Relaxed structures: Fm-3m SrO(100) on Pnnm CaBr2(100)

7 cells of SrO(100) on 3 of CaBr2(100), with [01-3] along [01-1]; the film is strained by +0.8% and −4.1% in the plane and +1.0% along its normal. The learned potential PET-MAD placed the film on the substrate, for up to three pairs of terminations. DFT then relaxed up to 6 Å on each side of the interface, with the rest of the substrate held and the rest of the film rigid, and the same atoms of each slab alone.

The interface (36 Br, 18 Ca, 49 O and 49 Sr atoms), relaxed in r2SCAN+rVV10:
152
Lattice="4.3331 6.8963 0 -8.6662 6.8963 0 0 0 51.84" pbc="T T F"
Br 0 2.898 6.621
Br -4.333 9.795 6.621
Br 0 9.795 6.621
Ca -2.166 3.378 8.335
Ca -6.499 10.275 8.335
Ca -2.166 10.275 8.335
Br -6.501 7.845 9.895
Br -2.168 7.845 9.895
Br 2.165 7.845 9.895
Br -4.333 4.471 9.977
Br 0 4.471 9.977
Br -4.333 11.367 9.977
Ca -4.335 6.867 11.566
Ca -0.002 6.867 11.566
Ca -4.335 13.764 11.566
Br -6.5 5.697 13.059
Br -2.167 5.697 13.059
Br 2.167 5.697 13.059
Br 0 2.249 13.387
Br -4.333 9.145 13.387
Br 0 9.145 13.387
Ca -2.166 3.448 14.872
Ca 2.166 3.448 14.872
Ca -2.166 10.344 14.872
Br -4.333 4.648 16.357
Br 0 4.648 16.357
Br -4.333 11.544 16.357
Br -6.5 8.096 16.685
Br -2.166 8.096 16.685
Br 2.166 8.096 16.685
Ca 0 0 18.17
Ca -4.333 6.896 18.17
Ca 0 6.896 18.17
Br -6.5 5.697 19.655
Br -2.167 5.697 19.655
Br 2.167 5.697 19.655
Br 0 2.249 19.982
Br -4.333 9.145 19.982
Br 0 9.145 19.982
Ca -2.162 3.422 21.467
Ca -6.502 10.324 21.47
Ca -2.168 10.32 21.467
Br -4.327 4.461 23.075
Br -0.001 4.486 23.081
Br -2.17 7.979 23.142
Br -4.337 11.376 23.073
Br -6.511 8.012 23.196
Br 2.18 7.989 23.167
Ca -4.335 6.801 24.725
Ca 0.001 6.83 24.74
Ca -4.335 13.693 24.765
Br -6.483 5.923 26.289
Br 2.156 6.087 26.378
Br -2.174 6.158 26.378
Sr -1.371 5.337 29.633
Sr -6.32 6.32 29.634
Sr 1.73 7.302 29.635
Sr -3.219 8.285 29.645
Sr -0.132 10.271 29.648
Sr -5.085 11.255 29.631
Sr 0.49 2.384 29.661
O -1.988 2.871 29.695
O 1.098 4.836 29.731
O -3.852 5.83 29.731
O 4.208 6.822 29.708
O -0.737 7.807 29.697
O -5.694 8.789 29.684
O -2.613 10.745 29.713
O 0.49 2.38 32.189
Sr -1.988 2.875 32.21
Sr 1.107 4.848 32.215
O -1.37 5.338 32.193
Sr -3.845 5.83 32.216
O -6.323 6.326 32.197
Sr 4.203 6.812 32.212
O 1.728 7.31 32.192
Sr -0.747 7.798 32.209
O -3.224 8.293 32.187
Sr -5.699 8.785 32.207
O -0.13 10.261 32.188
Sr -2.607 10.758 32.211
O -5.083 11.247 32.184
Sr 0.489 2.382 34.801
O -1.987 2.874 34.801
O 1.108 4.845 34.801
Sr -1.368 5.337 34.801
O -3.844 5.83 34.801
Sr -6.32 6.323 34.801
O 4.203 6.815 34.801
Sr 1.727 7.308 34.801
O -0.749 7.8 34.801
Sr -3.225 8.293 34.801
O -5.701 8.786 34.801
Sr -0.13 10.263 34.801
O -2.606 10.756 34.801
Sr -5.082 11.248 34.801
O 0.489 2.382 37.402
Sr -1.987 2.874 37.402
Sr 1.108 4.845 37.402
O -1.368 5.337 37.402
Sr -3.844 5.83 37.402
O -6.32 6.323 37.402
Sr 4.203 6.815 37.402
O 1.727 7.308 37.402
Sr -0.749 7.8 37.402
O -3.225 8.293 37.402
Sr -5.701 8.786 37.402
O -0.13 10.263 37.402
Sr -2.606 10.756 37.402
O -5.082 11.248 37.402
Sr 0.489 2.382 40.002
O -1.987 2.874 40.002
O 1.108 4.845 40.002
Sr -1.368 5.337 40.002
O -3.844 5.83 40.002
Sr -6.32 6.323 40.002
O 4.203 6.815 40.002
Sr 1.727 7.308 40.002
O -0.749 7.8 40.002
Sr -3.225 8.293 40.002
O -5.701 8.786 40.002
Sr -0.13 10.263 40.002
O -2.606 10.756 40.002
Sr -5.082 11.248 40.002
O 0.487 2.381 42.598
Sr -1.988 2.874 42.602
Sr 1.107 4.844 42.602
O -1.37 5.337 42.598
Sr -3.845 5.829 42.602
O -6.322 6.322 42.598
Sr 4.202 6.814 42.602
O 1.725 7.307 42.598
Sr -0.75 7.8 42.602
O -3.227 8.292 42.598
Sr -5.702 8.785 42.602
O -0.132 10.262 42.598
Sr -2.607 10.755 42.602
O -5.084 11.248 42.598
O -1.988 2.868 45.099
O 1.107 4.839 45.099
O -3.845 5.824 45.099
O 4.202 6.809 45.099
O -0.75 7.794 45.099
O -5.702 8.78 45.099
O -2.607 10.75 45.099
Sr 0.488 2.379 45.178
Sr -1.369 5.334 45.178
Sr -6.321 6.319 45.178
Sr 1.726 7.304 45.178
Sr -3.226 8.29 45.178
Sr -0.131 10.26 45.178
Sr -5.083 11.245 45.178

The strained slab of Fm-3m SrO(100) alone (49 O and 49 Sr atoms), relaxed in r2SCAN+rVV10:
98
Lattice="4.3331 6.8963 0 -8.6662 6.8963 0 0 0 28.8" pbc="T T F"
Sr 0.489 2.384 6.641
Sr -1.368 5.34 6.641
Sr -6.32 6.325 6.641
Sr 1.727 7.31 6.641
Sr -3.225 8.295 6.641
Sr -0.13 10.266 6.641
Sr -5.082 11.251 6.641
O -1.987 2.876 6.705
O 1.108 4.846 6.705
O -3.844 5.832 6.705
O 4.203 6.817 6.705
O -0.749 7.802 6.705
O -5.701 8.787 6.705
O -2.606 10.757 6.705
O 0.489 2.385 9.184
Sr -1.987 2.877 9.21
Sr 1.108 4.848 9.21
O -1.368 5.34 9.184
Sr -3.844 5.833 9.21
O -6.32 6.326 9.184
Sr 4.203 6.818 9.21
O 1.727 7.311 9.184
Sr -0.749 7.803 9.21
O -3.225 8.296 9.184
Sr -5.701 8.789 9.21
O -0.13 10.266 9.184
Sr -2.606 10.759 9.21
O -5.082 11.252 9.184
Sr 0.49 2.386 11.8
O -1.986 2.879 11.8
O 1.109 4.849 11.8
Sr -1.367 5.342 11.8
O -3.843 5.834 11.8
Sr -6.319 6.327 11.8
O 4.204 6.819 11.8
Sr 1.728 7.312 11.8
O -0.748 7.805 11.8
Sr -3.224 8.297 11.8
O -5.7 8.79 11.8
Sr -0.129 10.268 11.8
O -2.605 10.76 11.8
Sr -5.081 11.253 11.8
O 0.49 2.386 14.4
Sr -1.986 2.879 14.4
Sr 1.109 4.849 14.4
O -1.367 5.342 14.4
Sr -3.843 5.834 14.4
O -6.319 6.327 14.4
Sr 4.204 6.819 14.4
O 1.728 7.312 14.4
Sr -0.748 7.805 14.4
O -3.224 8.297 14.4
Sr -5.7 8.79 14.4
O -0.129 10.268 14.4
Sr -2.605 10.76 14.4
O -5.081 11.253 14.4
Sr 0.49 2.386 17
O -1.986 2.879 17
O 1.109 4.849 17
Sr -1.367 5.342 17
O -3.843 5.834 17
Sr -6.319 6.327 17
O 4.204 6.819 17
Sr 1.728 7.312 17
O -0.748 7.805 17
Sr -3.224 8.297 17
O -5.7 8.79 17
Sr -0.129 10.268 17
O -2.605 10.76 17
Sr -5.081 11.253 17
O 0.488 2.385 19.596
Sr -1.987 2.878 19.6
Sr 1.108 4.848 19.6
O -1.369 5.341 19.596
Sr -3.844 5.833 19.6
O -6.321 6.326 19.596
Sr 4.203 6.819 19.6
O 1.726 7.311 19.596
Sr -0.749 7.804 19.6
O -3.226 8.296 19.596
Sr -5.701 8.789 19.6
O -0.131 10.267 19.596
Sr -2.606 10.759 19.6
O -5.083 11.252 19.596
O -1.988 2.873 22.097
O 1.107 4.843 22.097
O -3.845 5.828 22.097
O 4.202 6.813 22.097
O -0.75 7.799 22.097
O -5.702 8.784 22.097
O -2.607 10.754 22.097
Sr 0.489 2.383 22.176
Sr -1.368 5.338 22.176
Sr -6.32 6.324 22.176
Sr 1.727 7.309 22.176
Sr -3.225 8.294 22.176
Sr -0.13 10.264 22.176
Sr -5.082 11.249 22.176
